Relaxed crystal structures

EuErRuH6 (F-43m), relaxed in r2SCAN:
{"group": "F-43m", "cell": {"a": 7.199}, "sites": [["Eu", "4a", 0, 0, 0], ["Er", "4b", 0.5, 0.5, 0.5], ["Ru", "4c", 0.25, 0.25, 0.25], ["H", "24g", 0.0096, 0.25, 0.25]]}

RuH (Fm-3m), relaxed in r2SCAN:
{"group": "Fm-3m", "cell": {"a": 3.969}, "sites": [["Ru", "4a", 0, 0, 0], ["H", "4b", 0.5, 0.5, 0.5]]}

ErRuH5 (C2/m), relaxed in r2SCAN:
{"group": "C2/m", "cell": {"a": 7.266, "b": 7.45, "c": 5.14, "beta": 110.28}, "sites": [["Er", "4g", 0, 0.2487, 0], ["Ru", "4i", 0.3217, 0, 0.2848], ["H", "4i", 0.2324, 0, 0.9464], ["H", "4i", 0.0919, 0, 0.2811], ["H", "4i", 0.5738, 0, 0.3193], ["H", "8j", 0.3231, 0.2282, 0.2948]]}

LaRuH5 (Immm), relaxed in r2SCAN:
{"group": "Immm", "cell": {"a": 4.608, "b": 7.476, "c": 8.382}, "sites": [["La", "4i", 0, 0, 0.2422], ["Ru", "4g", 0, 0.3193, 0], ["H", "4f", 0.2608, 0.5, 0], ["H", "8l", 0, 0.3267, 0.204], ["H", "8n", 0.2412, 0.1557, 0]]}

Eu3Ru2H10 (P-4m2), relaxed in r2SCAN:
{"group": "P-4m2", "cell": {"a": 5.286, "c": 6.997}, "sites": [["Eu", "1a", 0, 0, 0], ["Eu", "1c", 0.5, 0.5, 0.5], ["Eu", "1d", 0, 0, 0.5], ["Ru", "2g", 0, 0.5, 0.2606], ["H", "2g", 0, 0.5, 0.4923], ["H", "8l", 0.2267, 0.2669, 0.2534]]}

ErRu2H5 (Cmmm), relaxed in r2SCAN:
{"group": "Cmmm", "cell": {"a": 3.64, "b": 11.04, "c": 3.545}, "sites": [["Er", "2c", 0.5, 0, 0.5], ["Ru", "4i", 0, 0.1525, 0], ["H", "2a", 0, 0, 0], ["H", "4i", 0, 0.3411, 0], ["H", "4j", 0, 0.1455, 0.5]]}

Ru5H (C2/m), relaxed in r2SCAN:
{"group": "C2/m", "cell": {"a": 49.219, "b": 2.708, "c": 4.283, "beta": 94.11}, "sites": [["Ru", "4i", 0.0159, 0, 0.2631], ["Ru", "4i", 0.5318, 0, 0.7762], ["Ru", "4i", 0.5635, 0, 0.3025], ["Ru", "4i", 0.0794, 0, 0.8152], ["Ru", "4i", 0.111, 0, 0.3412], ["Ru", "4i", 0.627, 0, 0.8553], ["Ru", "4i", 0.6589, 0, 0.3805], ["Ru", "4i", 0.175, 0, 0.8939], ["Ru", "4i", 0.2047, 0, 0.419], ["Ru", "4i", 0.7235, 0, 0.9356], ["H", "4i", 0.241, 0, 0.1776], ["H", "4i", 0.7297, 0, 0.5363]]}

Ru8H (P-1), relaxed in r2SCAN:
{"group": "P-1", "cell": {"a": 5.053, "b": 5.049, "c": 29.157, "alpha": 94.17, "beta": 91.3, "gamma": 64.76}, "sites": [["Ru", "2i", 0.1235, 0.1368, 0.0267], ["Ru", "2i", 0.6235, 0.6369, 0.0268], ["Ru", "2i", 0.1217, 0.6491, 0.0538], ["Ru", "2i", 0.6218, 0.1489, 0.0538], ["Ru", "2i", 0.3684, 0.9227, 0.1073], ["Ru", "2i", 0.8687, 0.4227, 0.1073], ["Ru", "2i", 0.867, 0.9348, 0.1342], ["Ru", "2i", 0.3669, 0.4348, 0.1342], ["Ru", "2i", 0.1141, 0.2082, 0.1878], ["Ru", "2i", 0.6137, 0.7085, 0.1878], ["Ru", "2i", 0.1121, 0.7205, 0.2148], ["Ru", "2i", 0.6123, 0.2205, 0.2147], ["Ru", "2i", 0.3591, 0.994, 0.268], ["Ru", "2i", 0.8586, 0.494, 0.2682], ["Ru", "2i", 0.8573, 1.0065, 0.2953], ["Ru", "2i", 0.3575, 0.5064, 0.2953], ["Ru", "2i", 0.1045, 0.28, 0.3489], ["Ru", "2i", 0.6042, 0.7799, 0.3491], ["Ru", "2i", 0.1035, 0.793, 0.3758], ["Ru", "2i", 0.6024, 0.2911, 0.376], ["Ru", "2i", 0.3495, 0.0685, 0.4278], ["Ru", "2i", 0.854, 0.561, 0.4262], ["Ru", "2i", 0.8366, 0.079, 0.4588], ["Ru", "2i", 0.354, 0.5776, 0.4583], ["H", "2i", 0.3086, 0.9503, 0.487], ["H", "2i", 0.9674, 0.7026, 0.476], ["H", "2i", 0.7241, 0.4943, 0.483]]}

Ru22H3 (P21/m), relaxed in r2SCAN:
{"group": "P2_1/m", "cell": {"a": 8.529, "b": 2.706, "c": 26.904, "beta": 95.45}, "sites": [["Ru", "2e", 0.1295, 0.75, 0.0147], ["Ru", "2e", 0.6294, 0.75, 0.0147], ["Ru", "2e", 0.3969, 0.75, 0.073], ["Ru", "2e", 0.8969, 0.75, 0.073], ["Ru", "2e", 0.1554, 0.25, 0.1018], ["Ru", "2e", 0.6556, 0.25, 0.1018], ["Ru", "2e", 0.4229, 0.25, 0.1601], ["Ru", "2e", 0.923, 0.25, 0.1602], ["Ru", "2e", 0.1816, 0.75, 0.1895], ["Ru", "2e", 0.6818, 0.75, 0.1894], ["Ru", "2e", 0.4491, 0.75, 0.2471], ["Ru", "2e", 0.9495, 0.75, 0.2476], ["Ru", "2e", 0.2077, 0.25, 0.2771], ["Ru", "2e", 0.708, 0.25, 0.2767], ["Ru", "2e", 0.4749, 0.25, 0.3349], ["Ru", "2e", 0.9758, 0.25, 0.3358], ["Ru", "2e", 0.2343, 0.75, 0.3646], ["Ru", "2e", 0.7344, 0.75, 0.3641], ["Ru", "2e", -0.002, 0.75, 0.4205], ["Ru", "2e", 0.5013, 0.75, 0.4186], ["Ru", "2e", 0.2568, 0.25, 0.4565], ["Ru", "2e", 0.7666, 0.25, 0.4535], ["H", "2e", 0.1203, 0.75, 0.4844], ["H", "2e", 0.6363, 0.75, 0.4792], ["H", "2e", 0.4028, 0.75, 0.4721]]}
